Relaxed structures: P21/m Ir4Si5(001) on I-42m Cu2CdSiTe4(001)

5 cells of Ir4Si5(001) on 3 of Cu2CdSiTe4(001), with [100] along [100]; the film is strained by +3.8% and +1.7% in the plane and −1.2% along its normal. The learned potential PET-MAD placed the film on the substrate, for up to three pairs of terminations. DFT then relaxed up to 6 Å on each side of the interface, with the rest of the substrate held and the rest of the film rigid, and the same atoms of each slab alone.

The strained slab of P21/m Ir4Si5(001) alone (40 Ir and 50 Si atoms), relaxed in r2SCAN+rVV10:
90
Lattice="6.1193 0 0 0 18.3578 0 0 0 24" pbc="T T F"
Si 1.942 10.345 6.473
Si 1.953 17.674 6.481
Si 2.355 2.931 6.649
Si 2.438 6.719 6.683
Si 2.643 14.008 6.779
Ir 3.583 0.946 6.942
Ir 3.6 8.745 6.947
Ir 3.719 4.794 6.954
Ir 3.644 11.891 6.968
Ir 3.647 16.122 6.97
Ir 0.348 3.031 8.019
Ir 0.39 6.628 8.013
Ir 0.118 10.359 8.025
Ir 0.471 14.01 7.991
Ir 0.124 17.648 8.028
Si 1.719 1.104 8.347
Si 1.734 8.561 8.345
Si 1.863 4.82 8.359
Si 1.786 12.107 8.351
Si 1.791 15.907 8.354
Si 4.525 1.138 9.068
Si 4.596 4.827 9.128
Si 4.53 8.52 9.074
Si 4.544 12.163 9.105
Si 4.546 15.851 9.11
Si 1.267 2.989 10.133
Si 1.273 6.668 10.134
Si 1.218 10.339 10.116
Si 1.27 14.007 10.13
Si 1.219 17.676 10.119
Ir 2.587 1.139 10.632
Ir 2.618 4.826 10.646
Ir 2.59 8.521 10.633
Ir 2.59 12.155 10.643
Ir 2.591 15.859 10.644
Ir 5.056 2.963 10.67
Ir 5.058 6.691 10.665
Ir 5.045 10.329 10.705
Ir 5.049 14.006 10.651
Ir 5.044 17.691 10.704
Si 0.25 1.159 11.796
Si 0.25 4.83 11.796
Si 0.25 8.502 11.796
Si 0.25 12.173 11.796
Si 0.25 15.845 11.796
Si 3.414 2.979 12.499
Si 3.414 6.651 12.499
Si 3.414 10.322 12.499
Si 3.414 13.994 12.499
Si 3.414 17.666 12.499
Ir 2.084 1.147 13.396
Ir 5.712 2.987 13.398
Ir 2.084 4.819 13.396
Ir 5.712 6.659 13.398
Ir 2.084 8.491 13.396
Ir 5.712 10.331 13.398
Ir 2.084 12.162 13.396
Ir 5.712 14.002 13.398
Ir 2.084 15.834 13.396
Ir 5.712 17.674 13.398
Si 4.389 1.15 14.318
Si 4.389 4.822 14.318
Si 4.389 8.493 14.318
Si 4.389 12.165 14.318
Si 4.389 15.836 14.318
Si 1.386 2.985 15.026
Si 1.386 6.656 15.026
Si 1.386 10.328 15.026
Si 1.386 13.999 15.026
Si 1.386 17.671 15.026
Ir 2.679 1.149 16.145
Ir 5.207 2.984 16.106
Ir 2.679 4.82 16.145
Ir 5.207 6.655 16.106
Ir 2.679 8.492 16.145
Ir 5.207 10.327 16.106
Ir 2.679 12.163 16.145
Ir 5.207 13.998 16.106
Ir 2.679 15.835 16.145
Ir 5.207 17.67 16.106
Si 0.369 1.15 16.726
Si 0.369 4.822 16.726
Si 0.369 8.493 16.726
Si 0.369 12.165 16.726
Si 0.369 15.837 16.726
Si 3.31 2.986 17.486
Si 3.31 6.657 17.486
Si 3.31 10.329 17.486
Si 3.31 14 17.486
Si 3.31 17.672 17.486

The interface (12 Cd, 24 Cu, 40 Ir, 62 Si and 48 Te atoms), relaxed in r2SCAN+rVV10:
186
Lattice="6.1193 0 0 0 18.3578 0 0 0 48" pbc="T T F"
Cu 3.054 0.032 6.934
Te 4.938 1.543 6.942
Te 1.202 4.6 6.938
Cu 3.054 6.152 6.934
Te 4.938 7.663 6.942
Te 1.202 10.719 6.938
Cu 3.054 12.271 6.934
Te 4.938 13.782 6.942
Te 1.202 16.838 6.938
Cd 3.054 3.055 8.479
Cd 3.054 9.174 8.479
Cd 3.054 15.294 8.479
Si 6.117 0.001 8.574
Si 6.117 6.121 8.574
Si 6.117 12.24 8.574
Te 1.423 1.406 10.148
Te 4.691 4.713 10.143
Te 1.423 7.525 10.148
Te 4.691 10.832 10.143
Te 1.423 13.644 10.148
Te 4.691 16.951 10.143
Cu 3.06 0 11.496
Cu 0 3.06 11.496
Cu 3.06 6.119 11.496
Cu 0 9.179 11.496
Cu 3.06 12.239 11.496
Cu 0 15.298 11.496
Te 4.465 1.655 12.852
Te 1.655 4.465 12.852
Te 4.465 7.774 12.852
Te 1.655 10.584 12.852
Te 4.465 13.893 12.852
Te 1.655 16.703 12.852
Cd 0 0 14.443
Si 3.06 3.06 14.443
Cd 0 6.119 14.443
Si 3.06 9.179 14.443
Cd 0 12.239 14.443
Si 3.06 15.298 14.443
Te 1.655 1.655 16.034
Te 4.465 4.465 16.034
Te 1.655 7.774 16.034
Te 4.465 10.584 16.034
Te 1.655 13.893 16.034
Te 4.465 16.703 16.034
Cu 3.06 0 17.39
Cu 0 3.06 17.39
Cu 3.06 6.119 17.39
Cu 0 9.179 17.39
Cu 3.06 12.239 17.39
Cu 0 15.298 17.39
Te 4.714 1.405 18.746
Te 1.405 4.714 18.746
Te 4.714 7.524 18.746
Te 1.405 10.834 18.746
Te 4.714 13.643 18.746
Te 1.405 16.953 18.746
Si 0 0 20.337
Cd 3.06 3.06 20.337
Si 0 6.119 20.337
Cd 3.06 9.179 20.337
Si 0 12.239 20.337
Cd 3.06 15.298 20.337
Te 1.405 1.405 21.928
Te 4.714 4.714 21.928
Te 1.405 7.524 21.928
Te 4.714 10.834 21.928
Te 1.405 13.643 21.928
Te 4.714 16.953 21.928
Cu 3.06 0 23.284
Cu 0 3.06 23.284
Cu 3.06 6.119 23.284
Cu 0 9.179 23.284
Cu 3.06 12.239 23.284
Cu 0 15.298 23.284
Te 4.454 1.653 24.616
Te 4.497 13.863 24.637
Te 1.695 16.679 24.553
Te 1.649 4.44 24.67
Te 4.476 7.778 24.692
Te 1.632 10.606 24.657
Cd 6.071 18.221 26.085
Si 3.11 15.336 26.171
Si 3.001 2.941 26.264
Cd 5.969 5.908 26.281
Si 3.089 9.253 26.265
Cd 5.984 12.112 26.295
Te 1.509 7.863 27.745
Te 1.644 13.97 27.726
Te 1.465 1.508 27.803
Te 4.379 16.814 27.773
Te 4.209 4.418 27.935
Te 4.344 10.596 27.987
Cu 0.15 3.341 29.092
Cu 6.023 15.403 29.125
Cu 0.867 9.435 29.729
Si 2.225 3.889 30.181
Si 2.19 14.884 30.249
Si 2.17 0.316 30.272
Si 2.233 7.48 30.285
Si 2.278 11.245 30.275
Si 5.1 16.764 30.937
Si 5.113 2.061 30.959
Si 5.128 5.739 31.037
Si 5.04 9.389 31.035
Si 5.11 13.074 31.021
Ir 2.801 16.764 31.529
Ir 0.258 0.224 31.591
Ir 2.836 2.103 31.616
Ir 0.305 3.903 31.605
Ir 2.832 5.685 31.602
Ir 0.271 7.579 31.611
Ir 2.786 9.357 31.615
Ir 0.262 11.232 31.563
Ir 2.826 13.076 31.59
Ir 0.269 14.911 31.607
Si 4.108 0.23 32.704
Si 4.155 3.881 32.723
Si 4.096 11.23 32.74
Si 4.11 14.946 32.712
Si 4.107 7.542 32.754
Si 1.121 2.056 33.434
Si 1.127 5.716 33.432
Si 1.118 13.088 33.42
Si 1.116 16.753 33.409
Si 1.112 9.397 33.468
Ir 5.908 0.218 34.311
Ir 3.421 2.053 34.344
Ir 5.923 3.892 34.319
Ir 3.427 5.723 34.34
Ir 5.92 7.555 34.32
Ir 3.424 9.4 34.341
Ir 5.921 11.249 34.296
Ir 3.421 13.083 34.331
Ir 5.91 14.918 34.312
Ir 3.415 16.752 34.314
Si 2.083 0.223 35.227
Si 2.095 3.885 35.238
Si 2.095 7.556 35.242
Si 2.096 11.248 35.236
Si 2.085 14.919 35.225
Si 5.242 2.059 35.943
Si 5.242 5.731 35.943
Si 5.242 9.403 35.943
Si 5.242 13.074 35.943
Si 5.242 16.746 35.943
Ir 0.428 0.221 37.042
Ir 0.428 3.892 37.042
Ir 0.428 7.564 37.042
Ir 0.428 11.235 37.042
Ir 0.428 14.907 37.042
Ir 2.883 2.06 37.093
Ir 2.883 5.732 37.093
Ir 2.883 9.403 37.093
Ir 2.883 13.075 37.093
Ir 2.883 16.746 37.093
Si 4.231 0.223 37.612
Si 4.231 3.895 37.612
Si 4.231 7.566 37.612
Si 4.231 11.238 37.612
Si 4.231 14.91 37.612
Si 0.937 2.056 38.628
Si 0.937 5.728 38.628
Si 0.937 9.399 38.628
Si 0.937 13.071 38.628
Si 0.937 16.742 38.628
Si 3.729 2.057 39.384
Si 3.729 5.729 39.384
Si 3.729 9.4 39.384
Si 3.729 13.072 39.384
Si 3.729 16.743 39.384
Ir 5.231 0.222 39.717
Ir 5.231 3.894 39.717
Ir 5.231 7.566 39.717
Ir 5.231 11.237 39.717
Ir 5.231 14.909 39.717
Ir 1.844 2.053 40.776
Ir 1.844 5.725 40.776
Ir 1.844 9.396 40.776
Ir 1.844 13.068 40.776
Ir 1.844 16.74 40.776
Si 3.245 0.217 41.112
Si 3.245 3.888 41.112
Si 3.245 7.56 41.112
Si 3.245 11.231 41.112
Si 3.245 14.903 41.112

The strained slab of P21/m Ir4Si5(001) alone (40 Ir and 50 Si atoms), relaxed in r2SCAN+rVV10:
90
Lattice="6.1193 0 0 0 18.3578 0 0 0 24" pbc="T T F"
Si 2.162 0.225 6.643
Si 2.162 3.897 6.643
Si 2.162 7.569 6.643
Si 2.162 11.24 6.643
Si 2.162 14.912 6.643
Si 5.108 2.062 7.327
Si 5.108 5.733 7.327
Si 5.108 9.405 7.327
Si 5.108 13.076 7.327
Si 5.108 16.748 7.327
Ir 0.253 0.226 7.933
Ir 2.807 2.061 7.902
Ir 0.253 3.897 7.933
Ir 2.807 5.733 7.902
Ir 0.253 7.569 7.933
Ir 2.807 9.404 7.902
Ir 0.253 11.241 7.933
Ir 2.807 13.076 7.902
Ir 0.253 14.912 7.933
Ir 2.807 16.747 7.902
Si 4.101 0.226 9.05
Si 4.101 3.897 9.05
Si 4.101 7.569 9.05
Si 4.101 11.241 9.05
Si 4.101 14.912 9.05
Si 1.095 2.062 9.749
Si 1.095 5.733 9.749
Si 1.095 9.405 9.749
Si 1.095 13.076 9.749
Si 1.095 16.748 9.749
Ir 5.891 0.226 10.643
Ir 5.891 3.897 10.643
Ir 5.891 7.569 10.643
Ir 5.891 11.241 10.643
Ir 5.891 14.912 10.643
Ir 3.394 2.062 10.653
Ir 3.395 5.733 10.653
Ir 3.395 9.405 10.653
Ir 3.394 13.076 10.653
Ir 3.394 16.748 10.653
Si 2.067 0.226 11.557
Si 2.067 3.897 11.557
Si 2.067 7.569 11.557
Si 2.067 11.241 11.557
Si 2.067 14.912 11.557
Si 5.218 2.062 12.267
Si 5.218 5.734 12.267
Si 5.218 9.405 12.267
Si 5.218 13.077 12.267
Si 5.218 16.749 12.267
Ir 0.405 0.224 13.366
Ir 2.86 2.063 13.418
Ir 0.405 3.895 13.366
Ir 2.86 5.734 13.418
Ir 0.405 7.567 13.366
Ir 2.86 9.406 13.418
Ir 0.405 11.238 13.366
Ir 2.86 13.078 13.418
Ir 0.405 14.91 13.366
Ir 2.86 16.749 13.418
Si 4.207 0.226 13.936
Si 4.207 3.898 13.936
Si 4.207 7.569 13.936
Si 4.207 11.241 13.936
Si 4.207 14.912 13.936
Si 0.913 2.059 14.952
Si 0.913 5.73 14.952
Si 0.913 9.402 14.952
Si 0.913 13.074 14.952
Si 0.913 16.745 14.952
Si 3.705 2.06 15.709
Si 3.705 5.731 15.709
Si 3.705 9.403 15.709
Si 3.705 13.075 15.709
Si 3.705 16.746 15.709
Ir 5.208 0.225 16.041
Ir 5.208 3.897 16.041
Ir 5.208 7.568 16.041
Ir 5.208 11.24 16.041
Ir 5.208 14.912 16.041
Ir 1.82 2.056 17.1
Ir 1.82 5.728 17.1
Ir 1.82 9.399 17.1
Ir 1.82 13.071 17.1
Ir 1.82 16.742 17.1
Si 3.221 0.22 17.436
Si 3.221 3.891 17.436
Si 3.221 7.563 17.436
Si 3.221 11.234 17.436
Si 3.221 14.906 17.436

The interface (12 Cd, 24 Cu, 40 Ir, 62 Si and 48 Te atoms), relaxed in r2SCAN+rVV10:
186
Lattice="6.1193 0 0 0 18.3578 0 0 0 48" pbc="T T F"
Cu 3.054 0.032 7.151
Te 4.938 1.543 7.159
Te 1.202 4.6 7.155
Cu 3.054 6.152 7.151
Te 4.938 7.663 7.159
Te 1.202 10.719 7.155
Cu 3.054 12.271 7.151
Te 4.938 13.782 7.159
Te 1.202 16.838 7.155
Cd 3.054 3.055 8.695
Cd 3.054 9.174 8.695
Cd 3.054 15.294 8.695
Si 6.117 0.001 8.791
Si 6.117 6.121 8.791
Si 6.117 12.24 8.791
Te 1.423 1.406 10.365
Te 4.691 4.713 10.36
Te 1.423 7.525 10.365
Te 4.691 10.832 10.36
Te 1.423 13.644 10.365
Te 4.691 16.951 10.36
Cu 3.06 0 11.713
Cu 0 3.06 11.713
Cu 3.06 6.119 11.713
Cu 0 9.179 11.713
Cu 3.06 12.239 11.713
Cu 0 15.298 11.713
Te 4.465 1.655 13.069
Te 1.655 4.465 13.069
Te 4.465 7.774 13.069
Te 1.655 10.584 13.069
Te 4.465 13.893 13.069
Te 1.655 16.703 13.069
Cd 0 0 14.66
Si 3.06 3.06 14.66
Cd 0 6.119 14.66
Si 3.06 9.179 14.66
Cd 0 12.239 14.66
Si 3.06 15.298 14.66
Te 1.655 1.655 16.251
Te 4.465 4.465 16.251
Te 1.655 7.774 16.251
Te 4.465 10.584 16.251
Te 1.655 13.893 16.251
Te 4.465 16.703 16.251
Cu 3.06 0 17.607
Cu 0 3.06 17.607
Cu 3.06 6.119 17.607
Cu 0 9.179 17.607
Cu 3.06 12.239 17.607
Cu 0 15.298 17.607
Te 4.714 1.405 18.963
Te 1.405 4.714 18.963
Te 4.714 7.524 18.963
Te 1.405 10.834 18.963
Te 4.714 13.643 18.963
Te 1.405 16.953 18.963
Si 0 0 20.554
Cd 3.06 3.06 20.554
Si 0 6.119 20.554
Cd 3.06 9.179 20.554
Si 0 12.239 20.554
Cd 3.06 15.298 20.554
Te 1.405 1.405 22.145
Te 4.714 4.714 22.145
Te 1.405 7.524 22.145
Te 4.714 10.834 22.145
Te 1.405 13.643 22.145
Te 4.714 16.953 22.145
Cu 3.06 0 23.501
Cu 0 3.06 23.501
Cu 3.06 6.119 23.501
Cu 0 9.179 23.501
Cu 3.06 12.239 23.501
Cu 0 15.298 23.501
Te 1.73 4.436 24.794
Te 4.471 7.748 24.799
Te 4.405 13.946 24.836
Te 4.506 1.663 24.85
Te 1.585 10.573 24.921
Te 1.49 16.847 24.977
Cd 6 5.953 26.283
Si 3.27 3.214 26.45
Si 2.962 8.998 26.414
Si 2.899 15.285 26.407
Cd 5.793 12.101 26.478
Cd 6.02 0.317 26.826
Te 1.665 7.386 27.875
Te 1.628 13.668 27.908
Te 2.222 1.549 28.035
Te 5.118 4.025 28.135
Te 4.279 16.712 28.076
Te 4.255 10.332 28.184
Cu 0.14 15.27 29.24
Cu 6.066 1.685 29.321
Cu 0.086 8.849 29.276
Ir 2.869 17.188 30.316
Ir 2.272 2.689 30.421
Ir 2.554 6.672 30.395
Ir 2.547 10.094 30.435
Si 4.203 0.928 30.514
Si 3.776 4.635 30.47
Ir 2.549 13.889 30.457
Si 4.337 8.291 30.606
Si 3.93 12.026 30.729
Si 4.41 15.45 30.673
Si 0.972 4.625 31.316
Si 1.033 11.928 31.347
Si 0.866 8.341 31.414
Si 0.933 15.636 31.403
Si 0.839 1.036 31.482
Si 3.691 2.776 32.292
Si 3.761 6.482 32.357
Si 3.781 10.079 32.411
Si 3.818 17.475 32.392
Si 3.756 13.833 32.496
Ir 5.074 4.605 32.675
Ir 5.135 11.962 32.781
Ir 5.066 1 32.912
Ir 1.467 17.493 32.9
Ir 1.433 6.436 32.992
Ir 5.132 8.274 32.952
Ir 1.45 10.141 33.024
Ir 1.442 13.795 33.032
Ir 5.157 15.641 32.955
Ir 1.406 2.855 33.058
Si 2.746 0.986 34.042
Si 2.787 4.638 34.035
Si 2.752 8.277 34.06
Si 2.75 11.957 34.083
Si 2.744 15.664 34.079
Si 5.88 2.804 34.797
Si 5.905 6.455 34.77
Si 5.899 10.136 34.791
Si 5.907 13.802 34.798
Si 5.912 17.497 34.757
Ir 4.569 0.96 35.655
Ir 2.072 2.801 35.704
Ir 4.569 4.631 35.655
Ir 2.072 6.472 35.704
Ir 4.569 8.303 35.655
Ir 2.072 10.144 35.704
Ir 4.569 11.974 35.655
Ir 2.072 13.815 35.704
Ir 4.569 15.646 35.655
Ir 2.072 17.487 35.704
Si 0.758 0.963 36.564
Si 0.758 4.635 36.564
Si 0.758 8.306 36.564
Si 0.758 11.978 36.564
Si 0.758 15.65 36.564
Si 3.923 2.797 37.271
Si 3.923 6.468 37.271
Si 3.923 10.14 37.271
Si 3.923 13.811 37.271
Si 3.923 17.483 37.271
Ir 5.261 0.962 38.32
Ir 5.261 4.634 38.32
Ir 5.261 8.305 38.32
Ir 5.261 11.977 38.32
Ir 5.261 15.648 38.32
Ir 1.55 2.796 38.522
Ir 1.55 6.468 38.522
Ir 1.55 10.139 38.522
Ir 1.55 13.811 38.522
Ir 1.55 17.483 38.522
Si 2.911 0.962 38.928
Si 2.911 4.633 38.928
Si 2.911 8.305 38.928
Si 2.911 11.976 38.928
Si 2.911 15.648 38.928
Si 5.675 2.8 39.931
Si 5.675 6.472 39.931
Si 5.675 10.143 39.931
Si 5.675 13.815 39.931
Si 5.675 17.486 39.931
Si 2.656 2.799 40.745
Si 2.656 6.47 40.745
Si 2.656 10.142 40.745
Si 2.656 13.813 40.745
Si 2.656 17.485 40.745
Ir 4.103 0.962 40.87
Ir 4.103 4.634 40.87
Ir 4.103 8.305 40.87
Ir 4.103 11.977 40.87
Ir 4.103 15.648 40.87

The strained slab of P21/m Ir4Si5(001) alone (40 Ir and 50 Si atoms), relaxed in r2SCAN+rVV10:
90
Lattice="6.1193 0 0 0 18.3578 0 0 0 24" pbc="T T F"
Ir 2.508 2.788 6.806
Ir 2.506 6.463 6.807
Ir 2.521 10.134 6.806
Ir 2.521 13.8 6.806
Ir 2.507 17.469 6.807
Si 3.96 0.948 6.908
Si 3.961 4.628 6.908
Si 3.966 8.294 6.911
Si 3.971 11.967 6.917
Si 3.967 15.64 6.911
Si 0.951 0.952 7.678
Si 0.952 4.626 7.678
Si 0.951 8.293 7.679
Si 0.959 11.968 7.672
Si 0.951 15.641 7.68
Si 3.737 2.788 8.72
Si 3.736 6.458 8.721
Si 3.738 10.133 8.725
Si 3.738 13.801 8.725
Si 3.736 17.476 8.721
Ir 5.096 0.953 9.134
Ir 5.096 4.623 9.134
Ir 5.097 8.296 9.138
Ir 5.102 11.967 9.132
Ir 5.097 15.638 9.138
Ir 1.402 2.788 9.375
Ir 1.402 6.453 9.375
Ir 1.406 10.127 9.372
Ir 1.406 13.807 9.373
Ir 1.402 17.481 9.375
Si 2.74 0.954 10.386
Si 2.74 4.622 10.387
Si 2.737 8.293 10.389
Si 2.739 11.967 10.389
Si 2.736 15.641 10.389
Si 5.882 2.787 11.112
Si 5.879 6.458 11.11
Si 5.879 10.129 11.106
Si 5.879 13.802 11.106
Si 5.879 17.474 11.109
Ir 4.559 0.95 11.985
Ir 2.062 2.791 12.034
Ir 4.559 4.622 11.985
Ir 2.062 6.463 12.034
Ir 4.559 8.293 11.985
Ir 2.062 10.134 12.034
Ir 4.559 11.965 11.985
Ir 2.062 13.806 12.034
Ir 4.559 15.636 11.985
Ir 2.062 17.477 12.034
Si 0.748 0.954 12.893
Si 0.748 4.625 12.893
Si 0.748 8.297 12.893
Si 0.748 11.968 12.893
Si 0.748 15.64 12.893
Si 3.913 2.787 13.601
Si 3.913 6.459 13.601
Si 3.913 10.13 13.601
Si 3.913 13.802 13.601
Si 3.913 17.473 13.601
Ir 5.251 0.953 14.65
Ir 5.251 4.624 14.65
Ir 5.251 8.296 14.65
Ir 5.251 11.967 14.65
Ir 5.251 15.639 14.65
Ir 1.539 2.787 14.852
Ir 1.539 6.458 14.852
Ir 1.539 10.13 14.852
Ir 1.539 13.801 14.852
Ir 1.539 17.473 14.852
Si 2.9 0.952 15.258
Si 2.9 4.623 15.258
Si 2.9 8.295 15.258
Si 2.9 11.967 15.258
Si 2.9 15.638 15.258
Si 5.665 2.79 16.261
Si 5.665 6.462 16.261
Si 5.665 10.134 16.261
Si 5.665 13.805 16.261
Si 5.665 17.477 16.261
Si 2.646 2.789 17.075
Si 2.646 6.46 17.075
Si 2.646 10.132 17.075
Si 2.646 13.804 17.075
Si 2.646 17.475 17.075
Ir 4.093 0.952 17.2
Ir 4.093 4.624 17.2
Ir 4.093 8.296 17.2
Ir 4.093 11.967 17.2
Ir 4.093 15.639 17.2
